Relaxed structures: Cmcm Pd3Te2(110) on Im-3m W(110)

2 cells of Pd3Te2(110) on 15 of W(110), with [1-12] along [3-35]; the film is strained by +1.0% and −0.9% in the plane and +0.1% along its normal. The learned potential PET-MAD placed the film on the substrate, for up to three pairs of terminations. DFT then relaxed up to 6 Å on each side of the interface, with the rest of the substrate held and the rest of the film rigid, and the same atoms of each slab alone.

The interface (48 Pd, 32 Te and 90 W atoms), relaxed in r2SCAN+rVV10:
170
Lattice="-0.9119 10.3168 0 -10.0307 -2.5792 0 0 0 40.32" pbc="T T F"
W -9.118 -1.287 6.852
W -6.382 -1.287 6.852
W -10.03 1.292 6.852
W -7.294 1.292 6.852
W -4.559 1.292 6.852
W -1.823 1.292 6.852
W -8.206 3.872 6.852
W -5.47 3.872 6.852
W -2.735 3.872 6.852
W -9.118 6.451 6.852
W -6.382 6.451 6.852
W -3.647 6.451 6.852
W -0.911 6.451 6.852
W -4.559 9.03 6.852
W -1.823 9.03 6.852
W -10.03 -2.578 9.003
W -8.206 0.001 9.003
W -5.47 0.001 9.003
W -2.734 0.001 9.003
W -9.118 2.58 9.003
W -6.382 2.58 9.003
W -3.646 2.58 9.003
W -0.911 2.58 9.003
W -10.03 5.16 9.003
W -7.294 5.16 9.003
W -4.558 5.16 9.003
W -1.823 5.16 9.003
W -8.206 7.739 9.003
W -5.47 7.739 9.003
W -2.734 7.739 9.003
W -9.119 -1.29 11.231
W -6.383 -1.29 11.231
W -10.031 1.29 11.231
W -7.295 1.29 11.231
W -4.559 1.29 11.231
W -1.824 1.29 11.231
W -8.207 3.869 11.231
W -5.471 3.869 11.231
W -2.736 3.869 11.231
W -9.119 6.448 11.231
W -6.383 6.448 11.231
W -3.647 6.448 11.231
W -0.912 6.448 11.231
W -4.559 9.027 11.231
W -1.824 9.027 11.231
W -8.202 -0.003 13.475
W -5.47 0 13.471
W -2.73 -0.002 13.467
W -9.112 2.575 13.472
W -6.381 2.575 13.476
W -3.642 2.57 13.472
W -0.905 2.574 13.472
W -10.021 5.156 13.472
W -7.292 5.153 13.467
W -4.555 5.15 13.463
W -1.816 5.153 13.467
W -10.938 7.737 13.476
W -8.207 7.736 13.471
W -5.47 7.736 13.461
W -2.727 7.736 13.463
W -9.103 -1.296 15.716
W -6.371 -1.298 15.708
W -10.015 1.278 15.714
W -7.284 1.277 15.716
W -4.545 1.278 15.716
W -1.801 1.293 15.723
W -8.203 3.846 15.723
W -5.458 3.846 15.696
W -2.728 3.852 15.691
W -9.103 6.438 15.716
W -6.366 6.437 15.682
W -3.629 6.435 15.672
W -0.894 6.447 15.691
W -4.543 9.015 15.682
W -1.798 9.022 15.697
W -8.193 -0.01 17.943
W -5.436 -0.041 17.914
W -2.67 -0.045 17.875
W -9.143 2.565 17.919
W -3.674 2.563 17.947
W -0.906 2.606 17.919
W -7.231 5.112 17.875
W -4.527 5.127 17.878
W -1.81 5.148 17.866
W -10.024 5.189 17.947
W -8.156 7.719 17.914
W -5.41 7.694 17.867
W -2.695 7.718 17.878
W -6.363 2.519 17.957
W -10.879 7.739 17.957
Pd -3.762 6.528 19.993
Pd -6.657 6.689 19.98
Pd -4.878 9.205 19.981
Pd -6.718 -1.052 20.069
Pd -5.017 1.431 20.122
Pd -2.609 3.923 20.076
Pd -5.484 4.112 20.098
Pd -0.922 6.31 20.076
Pd -9.405 6.833 20.123
Pd -2.057 8.957 20.098
Pd -9.495 -0.895 20.162
Te -2.138 1.248 20.233
Pd -7.793 1.513 20.162
Te -8.273 4.18 20.232
Te -10.256 1.449 21.534
Te -5.296 7.613 21.962
Te -6.238 1.008 22.497
Te -4.005 4.22 22.511
Te -1.666 7.526 22.511
Te -9.415 8.124 22.499
Te -2.275 0.651 23.496
Te -7.754 4.508 23.496
Pd -10.033 3.057 23.78
Pd -1.664 3.282 23.781
Pd -4.565 -0.782 23.852
Pd -7.165 7.145 23.853
Pd -4.379 2.124 24.193
Pd -9.846 5.999 24.193
Pd -7.38 -0.585 24.422
Pd -2.817 5.86 24.385
Pd -10.098 -1.745 24.972
Pd -7.201 2.356 24.968
Pd -5.539 4.703 24.972
Pd -2.641 8.804 24.968
Te -9.441 0.878 25.259
Te -4.881 7.326 25.259
Te -5.416 0.445 26.223
Te -3.136 3.674 26.222
Te -0.857 6.893 26.223
Te -8.607 7.542 26.222
Te -1.388 0.016 27.186
Te -6.86 3.885 27.186
Pd -9.096 2.401 27.475
Pd -0.733 2.641 27.473
Pd -6.204 6.509 27.473
Pd -4.537 8.849 27.475
Pd -3.462 1.484 27.951
Pd -8.933 5.353 27.951
Pd -6.434 -1.254 28.207
Pd -1.875 5.194 28.207
Pd -6.241 1.684 28.698
Pd -4.582 4.035 28.701
Pd -10.053 7.904 28.701
Pd -1.682 8.132 28.698
Te -8.532 0.23 29.077
Te -3.973 6.678 29.077
Te -4.481 -0.255 29.878
Te -2.163 3.025 29.878
Te -9.952 3.613 29.878
Te -7.634 6.894 29.878
Te -5.956 3.245 30.949
Te -1.397 9.693 30.949
Pd -9.873 -0.575 31.395
Pd -8.222 1.764 31.387
Pd -5.313 5.873 31.395
Pd -3.662 8.212 31.387
Pd -2.611 0.88 31.617
Pd -8.082 4.749 31.617
Pd -1.025 4.594 31.993
Pd -6.496 8.463 31.993
Pd -5.427 1.004 32.236
Pd -3.667 3.497 32.235
Pd -9.138 7.366 32.235
Pd -0.868 7.452 32.236
Te -7.666 -0.379 32.97
Te -3.107 6.069 32.97
Te -3.743 -0.636 33.487
Te -1.565 2.452 33.488
Te -9.214 3.233 33.487
Te -7.036 6.321 33.488

The strained slab of Cmcm Pd3Te2(110) alone (48 Pd and 32 Te atoms), relaxed in r2SCAN+rVV10:
80
Lattice="-0.9119 10.3168 0 -10.0307 -2.5792 0 0 0 26.88" pbc="T T F"
Te -3.032 1.176 6.529
Te -8.504 5.043 6.529
Pd -5.16 -0.193 7.409
Pd -2.451 3.639 7.409
Pd -0.602 6.253 7.408
Pd -7.924 7.506 7.41
Pd -5.06 2.61 7.64
Pd -10.532 6.477 7.64
Pd -7.99 -0.154 7.833
Pd -3.431 6.294 7.833
Pd -0.78 1.314 8.14
Pd -7.884 2.874 8.143
Pd -6.251 5.182 8.141
Pd -3.324 9.322 8.143
Te -10.098 1.335 8.329
Te -5.54 7.784 8.328
Te -8.569 -2.175 9.427
Te -6.276 1.064 9.426
Te -4.009 4.273 9.427
Te -1.716 7.511 9.426
Te -2.233 0.613 10.32
Te -7.704 4.482 10.32
Pd -4.492 -0.872 10.596
Pd -9.963 2.997 10.597
Pd -1.584 3.237 10.599
Pd -7.056 7.106 10.599
Pd -4.322 2.089 11.123
Pd -9.793 5.958 11.123
Pd -7.323 -0.624 11.346
Pd -2.764 5.824 11.346
Pd -10.04 -1.785 11.845
Pd -7.143 2.316 11.841
Pd -5.48 4.663 11.845
Pd -2.583 8.764 11.841
Te -9.383 0.838 12.133
Te -4.823 7.287 12.133
Te -5.358 0.405 13.097
Te -3.078 3.634 13.095
Te -0.799 6.853 13.097
Te -8.549 7.502 13.095
Te -1.33 -0.024 14.059
Te -6.802 3.845 14.059
Pd -9.038 2.361 14.348
Pd -0.674 2.601 14.346
Pd -6.146 6.47 14.346
Pd -4.478 8.809 14.348
Pd -3.403 1.444 14.824
Pd -8.875 5.313 14.824
Pd -6.376 -1.294 15.081
Pd -1.817 5.154 15.081
Pd -6.183 1.644 15.572
Pd -4.523 3.995 15.574
Pd -9.995 7.864 15.574
Pd -1.624 8.092 15.572
Te -8.474 0.19 15.95
Te -3.915 6.638 15.95
Te -4.422 -0.295 16.751
Te -2.105 2.985 16.751
Te -9.894 3.573 16.751
Te -7.576 6.854 16.751
Te -5.898 3.205 17.822
Te -1.339 9.653 17.822
Pd -9.815 -0.614 18.268
Pd -8.163 1.724 18.261
Pd -5.255 5.833 18.268
Pd -3.604 8.172 18.261
Pd -2.553 0.84 18.49
Pd -8.024 4.709 18.49
Pd -0.967 4.554 18.866
Pd -6.438 8.423 18.866
Pd -5.369 0.964 19.11
Pd -3.609 3.457 19.108
Pd -9.08 7.326 19.108
Pd -0.81 7.412 19.11
Te -7.608 -0.419 19.843
Te -3.049 6.029 19.843
Te -3.685 -0.676 20.36
Te -1.506 2.412 20.361
Te -9.156 3.193 20.36
Te -6.978 6.281 20.361

The interface (48 Pd, 32 Te and 90 W atoms), relaxed in r2SCAN+rVV10:
170
Lattice="-0.9119 10.3168 0 -10.0307 -2.5792 0 0 0 40.32" pbc="T T F"
W -9.118 -1.287 6.639
W -6.382 -1.287 6.639
W -10.03 1.292 6.639
W -7.294 1.292 6.639
W -4.559 1.292 6.639
W -1.823 1.292 6.639
W -8.206 3.872 6.639
W -5.47 3.872 6.639
W -2.735 3.872 6.639
W -9.118 6.451 6.639
W -6.382 6.451 6.639
W -3.647 6.451 6.639
W -0.911 6.451 6.639
W -4.559 9.03 6.639
W -1.823 9.03 6.639
W -10.03 -2.578 8.79
W -8.206 0.001 8.79
W -5.47 0.001 8.79
W -2.734 0.001 8.79
W -9.118 2.58 8.79
W -6.382 2.58 8.79
W -3.646 2.58 8.79
W -0.911 2.58 8.79
W -10.03 5.16 8.79
W -7.294 5.16 8.79
W -4.558 5.16 8.79
W -1.823 5.16 8.79
W -8.206 7.739 8.79
W -5.47 7.739 8.79
W -2.734 7.739 8.79
W -9.119 -1.29 11.018
W -6.383 -1.29 11.018
W -10.031 1.29 11.018
W -7.295 1.29 11.018
W -4.559 1.29 11.018
W -1.824 1.29 11.018
W -8.207 3.869 11.018
W -5.471 3.869 11.018
W -2.736 3.869 11.018
W -9.119 6.448 11.018
W -6.383 6.448 11.018
W -3.647 6.448 11.018
W -0.912 6.448 11.018
W -4.559 9.027 11.018
W -1.824 9.027 11.018
W -8.214 0.002 13.251
W -5.467 -0.006 13.25
W -2.737 0.005 13.26
W -0.008 0.001 13.26
W -9.124 2.582 13.255
W -6.385 2.584 13.254
W -3.642 2.578 13.256
W -0.914 2.578 13.264
W -10.029 5.157 13.256
W -7.295 5.162 13.253
W -4.564 5.162 13.259
W -1.821 5.157 13.253
W -8.21 7.737 13.256
W -5.471 7.74 13.254
W -2.741 7.744 13.259
W -9.125 -1.297 15.488
W -6.386 -1.288 15.47
W -10.037 1.292 15.508
W -7.29 1.28 15.46
W -4.566 1.295 15.481
W -1.82 1.305 15.513
W -8.21 3.859 15.5
W -5.477 3.873 15.471
W -2.738 3.88 15.478
W -9.13 6.445 15.48
W -6.397 6.449 15.488
W -3.646 6.462 15.479
W -0.919 6.457 15.477
W -4.575 9.024 15.517
W -1.838 9.029 15.493
W -8.212 0.02 17.649
W -5.492 -0.025 17.692
W -2.794 0.076 17.699
W -6.392 2.549 17.68
W -9.093 2.558 17.675
W -3.638 2.618 17.657
W -0.88 2.596 17.744
W -10.036 5.12 17.702
W -7.31 5.165 17.681
W -4.576 5.221 17.664
W -1.824 5.197 17.671
W -5.508 7.737 17.707
W -2.762 7.749 17.723
W -8.211 7.762 17.693
W -0.933 10.256 17.688
Pd -8.925 -1.358 19.809
Pd -7.691 1.335 19.846
Pd -4.775 1.354 19.786
Te -5.818 4.104 19.83
Pd -4.266 8.782 19.777
Pd -6.166 -1.304 19.937
Pd -10.431 3.309 19.874
Pd -3.304 6.234 19.942
Te -2.345 3.753 20.001
Te -8.633 6.272 19.96
Pd -1.326 8.483 19.991
Te -1.479 0.592 20.081
Pd -10.063 0.787 21.282
Pd -5.364 7.271 21.806
Pd -7.097 4.979 21.917
Te -4.444 -0.3 21.961
Te -7.776 -0.337 22.088
Te -9.072 3.188 22.072
Pd -2.988 8.793 22.306
Te -3.065 6.223 22.834
Te -10.605 6.843 23.031
Te -5.319 3.045 23.12
Te -1.211 2.606 23.674
Te -6.822 6.607 23.917
Pd -3.537 1.195 24.144
Pd -9.079 4.98 24.16
Pd -0.667 5.2 24.158
Pd -7.904 -2.019 24.383
Pd -5.236 -1.135 24.355
Pd -3.322 4.117 24.533
Pd -1.826 7.816 24.816
Pd -6.38 1.355 24.89
Pd -9.052 0.256 25.342
Pd -0.683 0.488 25.338
Pd -6.155 4.357 25.338
Pd -4.492 6.704 25.342
Te -8.395 2.879 25.63
Te -3.835 9.327 25.63
Te -6.649 -0.774 26.592
Te -4.37 2.446 26.594
Te -2.09 5.674 26.592
Te -9.841 6.314 26.594
Te -0.342 2.017 27.556
Te -5.813 5.885 27.556
Pd -2.579 0.533 27.845
Pd -9.717 2.062 27.843
Pd -8.05 4.402 27.845
Pd -5.158 8.51 27.843
Pd -2.415 3.485 28.321
Pd -7.887 7.353 28.321
Pd -5.4 0.803 28.542
Pd -0.841 7.251 28.542
Pd -8.121 -0.388 29.057
Pd -5.2 3.719 29.087
Pd -3.561 6.06 29.057
Pd -10.671 7.588 29.087
Te -7.497 2.241 29.403
Te -2.938 8.689 29.403
Te -5.708 -1.362 30.167
Te -1.148 5.086 30.167
Te -3.404 1.736 30.347
Te -8.875 5.605 30.347
Te -9.547 -1.061 31.326
Te -4.988 5.387 31.326
Pd -1.708 -0.026 31.578
Pd -7.179 3.843 31.578
Pd -8.825 1.557 31.712
Pd -4.266 8.005 31.712
Pd -1.646 2.982 31.94
Pd -7.117 6.851 31.94
Pd -4.529 0.236 32.264
Pd -10 4.105 32.264
Pd -4.444 3.099 32.351
Pd -9.915 6.968 32.351
Pd -7.2 -0.811 32.491
Pd -2.64 5.637 32.491
Te -6.556 1.734 33.24
Te -1.997 8.182 33.24
Te -0.569 4.568 33.777
Te -6.04 8.437 33.777

The strained slab of Cmcm Pd3Te2(110) alone (48 Pd and 32 Te atoms), relaxed in r2SCAN+rVV10:
80
Lattice="-0.9119 10.3168 0 -10.0307 -2.5792 0 0 0 28" pbc="T T F"
Te -5.896 3.475 6.848
Te -1.337 9.923 6.848
Te -1.974 3.319 7.353
Te -7.446 7.187 7.353
Pd -4.179 1.901 8.112
Pd -9.651 5.769 8.112
Pd -5.982 -0.71 8.283
Pd -1.422 5.739 8.283
Pd -8.629 -1.73 8.373
Pd -4.069 4.719 8.371
Pd -7.03 1.931 8.68
Pd -2.472 8.379 8.68
Pd -1.391 1.151 8.855
Pd -6.862 5.019 8.854
Pd -9.785 0.877 9.023
Pd -5.226 7.325 9.022
Te -3.623 -0.393 9.27
Te -9.094 3.476 9.27
Te -7.588 -0.144 10.282
Te -3.028 6.304 10.281
Te -5.185 3.074 10.449
Te -10.657 6.942 10.448
Te -1.219 2.617 11.181
Te -6.69 6.485 11.181
Pd -5.154 -1.18 11.493
Pd -0.594 5.269 11.493
Pd -3.488 1.145 11.561
Pd -8.96 5.014 11.562
Pd -3.262 4.124 12.06
Pd -8.733 7.993 12.06
Pd -6.314 1.378 12.283
Pd -1.755 7.825 12.284
Pd -0.658 0.462 12.749
Pd -6.129 4.331 12.749
Pd -9.026 0.23 12.753
Pd -4.466 6.678 12.753
Te -8.369 2.853 13.041
Te -3.809 9.301 13.041
Te -6.624 -0.8 14.003
Te -4.344 2.419 14.005
Te -2.064 5.648 14.003
Te -9.816 6.288 14.005
Te -0.316 1.99 14.967
Te -5.788 5.859 14.967
Pd -2.553 0.507 15.256
Pd -9.691 2.036 15.254
Pd -8.024 4.376 15.256
Pd -5.132 8.484 15.254
Pd -2.389 3.458 15.732
Pd -7.861 7.327 15.732
Pd -5.374 0.776 15.953
Pd -0.815 7.224 15.953
Pd -8.095 -0.414 16.468
Pd -5.174 3.693 16.498
Pd -3.536 6.034 16.468
Pd -10.645 7.561 16.498
Te -7.472 2.215 16.814
Te -2.912 8.663 16.814
Te -5.682 -1.388 17.578
Te -1.122 5.06 17.578
Te -3.378 1.71 17.758
Te -8.849 5.579 17.758
Te -9.521 -1.087 18.737
Te -4.962 5.361 18.737
Pd -1.682 -0.052 18.989
Pd -7.153 3.817 18.989
Pd -8.799 1.531 19.123
Pd -4.24 7.979 19.123
Pd -1.62 2.956 19.351
Pd -7.092 6.825 19.351
Pd -4.503 0.21 19.675
Pd -9.974 4.079 19.675
Pd -4.418 3.073 19.762
Pd -9.889 6.942 19.762
Pd -7.174 -0.837 19.902
Pd -2.614 5.611 19.902
Te -6.53 1.708 20.651
Te -1.971 8.156 20.651
Te -0.543 4.542 21.188
Te -6.014 8.411 21.188

The interface (48 Pd, 32 Te and 90 W atoms), relaxed in r2SCAN+rVV10:
170
Lattice="-0.9119 10.3168 0 -10.0307 -2.5792 0 0 0 40.32" pbc="T T F"
W -9.118 -1.287 6.651
W -6.382 -1.287 6.651
W -10.03 1.292 6.651
W -7.294 1.292 6.651
W -4.559 1.292 6.651
W -1.823 1.292 6.651
W -8.206 3.872 6.651
W -5.47 3.872 6.651
W -2.735 3.872 6.651
W -9.118 6.451 6.651
W -6.382 6.451 6.651
W -3.647 6.451 6.651
W -0.911 6.451 6.651
W -4.559 9.03 6.651
W -1.823 9.03 6.651
W -10.03 -2.578 8.802
W -8.206 0.001 8.802
W -5.47 0.001 8.802
W -2.734 0.001 8.802
W -9.118 2.58 8.802
W -6.382 2.58 8.802
W -3.646 2.58 8.802
W -0.911 2.58 8.802
W -10.03 5.16 8.802
W -7.294 5.16 8.802
W -4.558 5.16 8.802
W -1.823 5.16 8.802
W -8.206 7.739 8.802
W -5.47 7.739 8.802
W -2.734 7.739 8.802
W -9.119 -1.29 11.03
W -6.383 -1.29 11.03
W -10.031 1.29 11.03
W -7.295 1.29 11.03
W -4.559 1.29 11.03
W -1.824 1.29 11.03
W -8.207 3.869 11.03
W -5.471 3.869 11.03
W -2.736 3.869 11.03
W -9.119 6.448 11.03
W -6.383 6.448 11.03
W -3.647 6.448 11.03
W -0.912 6.448 11.03
W -4.559 9.027 11.03
W -1.824 9.027 11.03
W -8.194 -0.01 13.247
W -5.453 -0.011 13.264
W -2.729 -0.012 13.278
W -9.112 2.58 13.266
W -6.374 2.578 13.267
W -3.637 2.568 13.261
W -0.908 2.571 13.259
W -10.015 5.147 13.275
W -7.288 5.156 13.276
W -4.551 5.152 13.275
W -1.816 5.155 13.267
W -10.936 7.723 13.266
W -8.192 7.725 13.269
W -5.457 7.727 13.274
W -2.728 7.728 13.28
W -9.108 -1.309 15.446
W -6.359 -1.296 15.484
W -9.993 1.264 15.467
W -7.273 1.286 15.453
W -4.557 1.287 15.5
W -1.808 1.262 15.512
W -2.719 3.848 15.49
W -8.185 3.854 15.524
W -5.453 3.865 15.487
W -9.104 6.434 15.52
W -6.359 6.432 15.529
W -3.639 6.427 15.527
W -0.894 6.433 15.525
W -4.546 9.017 15.54
W -1.81 8.997 15.499
W -8.207 -0.027 17.62
W -1.757 5.1 17.637
W -5.518 0.032 17.688
W -2.729 -0.036 17.738
W -9.061 2.505 17.678
W -0.857 2.522 17.671
W -3.66 2.582 17.665
W -7.204 5.142 17.719
W -4.503 5.17 17.741
W -5.446 7.729 17.746
W -2.73 7.725 17.735
W -8.236 7.781 17.65
W -0.925 10.268 17.672
W -6.333 2.599 17.779
W -9.995 5.125 17.783
Pd -9.116 -1.237 19.758
Pd -7.437 1.002 19.856
Pd -2.92 6.034 19.855
Te -8.35 6.406 19.948
Te -4.666 -0.934 20.011
Te -2.283 2.505 20.008
Te -10.229 3.278 19.989
Pd -5.646 6.036 20.069
Te -1.992 9.259 20.052
Te -6.2 3.292 20.462
Pd -2.896 0.388 21.525
Pd -8.429 4.301 21.77
Pd -1.665 4.375 21.854
Pd -6.946 8.002 21.896
Te -8.148 -0.587 22.168
Pd -5.745 0.609 22.175
Pd -4.108 2.992 22.227
Pd -1.322 7.185 22.189
Te -3.907 5.801 22.317
Pd -9.614 6.997 22.255
Te -1.8 2.005 23.476
Te -9.616 2.635 23.527
Te -4.938 9.113 23.512
Te -7.284 5.901 23.578
Te -5.53 2.185 24.337
Te -0.979 8.694 24.329
Pd -9.42 -1.572 24.534
Pd -7.822 0.757 24.554
Pd -3.239 7.168 24.584
Pd -4.917 4.817 24.662
Pd -2.123 -0.18 25.136
Pd -7.595 3.688 25.136
Pd -0.537 3.53 25.392
Pd -6.008 7.399 25.392
Pd -4.929 0.032 25.864
Pd -3.267 2.379 25.868
Pd -10.401 3.901 25.864
Pd -8.739 6.248 25.868
Te -7.169 -1.446 26.155
Te -2.61 5.002 26.155
Te -0.865 1.349 27.118
Te -8.616 1.99 27.119
Te -6.336 5.218 27.118
Te -4.057 8.438 27.119
Te -4.588 1.561 28.082
Te -10.06 5.429 28.082
Pd -6.825 0.077 28.371
Pd -3.933 4.185 28.369
Pd -2.265 6.525 28.371
Pd -9.404 8.054 28.369
Pd -6.658 3.021 28.871
Pd -2.099 9.469 28.871
Pd -9.644 0.299 29.109
Pd -5.085 6.747 29.109
Pd -3.99 -0.609 29.581
Pd -2.346 1.716 29.587
Pd -9.461 3.26 29.581
Pd -7.817 5.585 29.587
Te -1.708 4.357 29.882
Te -7.179 8.226 29.882
Te -9.908 -1.887 30.81
Te -7.679 1.277 30.81
Te -5.348 4.561 30.81
Te -3.12 7.725 30.81
Te -3.872 1.048 31.844
Te -9.343 4.916 31.844
Pd -6.074 -0.506 32.074
Pd -3.135 3.642 32.076
Pd -1.515 5.942 32.074
Pd -8.606 7.51 32.076
Pd -5.982 2.538 32.356
Pd -1.422 8.986 32.356
Pd -8.894 -0.237 32.599
Pd -4.334 6.211 32.599
Pd -1.493 1.319 32.762
Pd -8.808 2.583 32.77
Pd -6.964 5.188 32.762
Pd -4.248 9.031 32.77
Te -0.877 3.765 33.688
Te -6.349 7.634 33.688

The strained slab of Cmcm Pd3Te2(110) alone (48 Pd and 32 Te atoms), relaxed in r2SCAN+rVV10:
80
Lattice="-0.9119 10.3168 0 -10.0307 -2.5792 0 0 0 26.88" pbc="T T F"
Te -4.391 -1.102 6.539
Te -2.016 2.262 6.539
Te -9.861 2.766 6.538
Te -7.486 6.13 6.538
Te -5.927 2.507 7.07
Te -1.368 8.956 7.07
Pd -9.937 -1.375 7.798
Pd -8.161 1.134 7.802
Pd -5.377 5.072 7.799
Pd -3.602 7.582 7.801
Pd -2.534 0.106 7.977
Pd -8.004 3.974 7.975
Pd -0.956 3.828 8.389
Pd -6.427 7.696 8.389
Pd -5.36 0.361 8.63
Pd -3.718 2.684 8.63
Pd -9.189 6.552 8.629
Pd -0.8 6.809 8.628
Te -7.626 -1.131 9.067
Te -3.065 5.318 9.067
Te -1.371 1.679 10.163
Te -9.097 2.355 10.164
Te -6.842 5.548 10.163
Te -4.538 8.803 10.164
Te -5.084 1.912 10.924
Te -10.555 5.78 10.923
Pd -9.007 -1.895 11.314
Pd -7.363 0.434 11.311
Pd -4.448 4.553 11.314
Pd -2.803 6.882 11.312
Pd -7.17 3.388 11.807
Pd -2.611 9.836 11.807
Pd -10.143 0.651 12.063
Pd -5.584 7.099 12.063
Pd -4.505 -0.268 12.535
Pd -2.843 2.079 12.538
Pd -9.976 3.601 12.535
Pd -8.314 5.947 12.538
Te -2.186 4.702 12.826
Te -7.657 8.571 12.826
Te -0.441 1.049 13.789
Te -8.192 1.689 13.79
Te -5.912 4.918 13.789
Te -3.633 8.137 13.79
Te -4.164 1.26 14.752
Te -9.635 5.129 14.752
Pd -6.4 -0.223 15.041
Pd -3.508 3.885 15.039
Pd -1.841 6.225 15.041
Pd -8.98 7.754 15.039
Pd -6.234 2.721 15.542
Pd -1.674 9.169 15.542
Pd -9.22 -0.001 15.78
Pd -4.66 6.447 15.78
Pd -3.566 -0.909 16.251
Pd -1.921 1.416 16.257
Pd -9.037 2.959 16.251
Pd -7.393 5.285 16.257
Te -1.284 4.057 16.553
Te -6.755 7.925 16.553
Te -9.483 -2.188 17.481
Te -7.255 0.977 17.481
Te -4.924 4.26 17.481
Te -2.696 7.425 17.481
Te -3.448 0.747 18.515
Te -8.919 4.616 18.515
Pd -5.65 -0.806 18.744
Pd -2.711 3.341 18.747
Pd -1.09 5.642 18.744
Pd -8.182 7.21 18.747
Pd -5.557 2.237 19.027
Pd -0.998 8.685 19.027
Pd -8.469 -0.537 19.27
Pd -3.91 5.911 19.27
Pd -1.068 1.019 19.433
Pd -8.383 2.283 19.441
Pd -6.54 4.888 19.433
Pd -3.824 8.731 19.441
Te -0.453 3.465 20.358
Te -5.924 7.333 20.358
